Relaxed crystal structures

SrCN2 (R-3m), relaxed in PBE:
{"group": "R-3m", "cell": {"a": 4.004, "c": 15.159}, "sites": [["Sr", "3a", 0, 0, 0], ["C", "3b", 0, 0, 0.5], ["N", "6c", 0, 0, 0.4183]]}

Si(CN2)2 (P-4n2), relaxed in PBE:
{"group": "P-4n2", "cell": {"a": 6.519, "c": 6.678}, "sites": [["Si", "2a", 0, 0, 0], ["C", "4f", 0.2915, 0.2085, 0.25], ["N", "8i", 0.1892, 0.0968, 0.1452]]}

ZnCN2 (I-42d), relaxed in PBE:
{"group": "I-42d", "cell": {"a": 9.016, "c": 5.389}, "sites": [["Zn", "8d", 0.9549, 0.25, 0.125], ["C", "8d", 0.4272, 0.25, 0.125], ["N", "16e", 0.0762, 0.1898, 0.8302]]}

MgCN2 (I-42d), relaxed in PBE:
{"group": "I-42d", "cell": {"a": 9.124, "c": 5.539}, "sites": [["Mg", "8d", 0.9504, 0.25, 0.125], ["C", "8d", 0.4298, 0.25, 0.125], ["N", "16e", 0.0725, 0.1927, 0.8263]]}

BeCN2 (P42/mmc), relaxed in PBE:
{"group": "P4_2/mmc", "cell": {"a": 4.956, "c": 4.672}, "sites": [["Be", "2e", 0, 0, 0.25], ["C", "2c", 0.5, 0, 0.5], ["N", "4l", 0.2536, 0, 0.5]]}

MgCN2 (P42/mmc), relaxed in PBE:
{"group": "P4_2/mmc", "cell": {"a": 5.325, "c": 5.915}, "sites": [["Mg", "2e", 0, 0, 0.25], ["C", "2c", 0.5, 0, 0.5], ["N", "4l", 0.2695, 0, 0.5]]}

BeCN2 (I-43m), relaxed in PBE:
{"group": "I-43m", "cell": {"a": 8.211}, "sites": [["Be", "8c", 0.1036, 0.1036, 0.1036], ["N", "8c", 0.2164, 0.2164, 0.2164], ["C", "8c", 0.2995, 0.2995, 0.2995], ["N", "8c", 0.3887, 0.3887, 0.3887]]}

BeCN2 (P41212), relaxed in PBE:
{"group": "P4_12_12", "cell": {"a": 8.493, "c": 3.598}, "sites": [["Be", "4a", 0.0788, 0.0788, 0], ["N", "4a", 0.2105, 0.2105, 0], ["C", "4a", 0.3093, 0.3093, 0], ["N", "4a", 0.4144, 0.4144, 0]]}

Si2(CN2)N2 (Aea2), relaxed in PBE:
{"group": "Aea2", "cell": {"a": 5.53, "b": 14.008, "c": 4.899}, "sites": [["Si", "8b", 0.4022, 0.2026, 0.2815], ["N", "8b", 0.3732, 0.2292, 0.6261], ["N", "8b", 0.4664, 0.0853, 0.2301], ["C", "4a", 0, 0, 0.736]]}
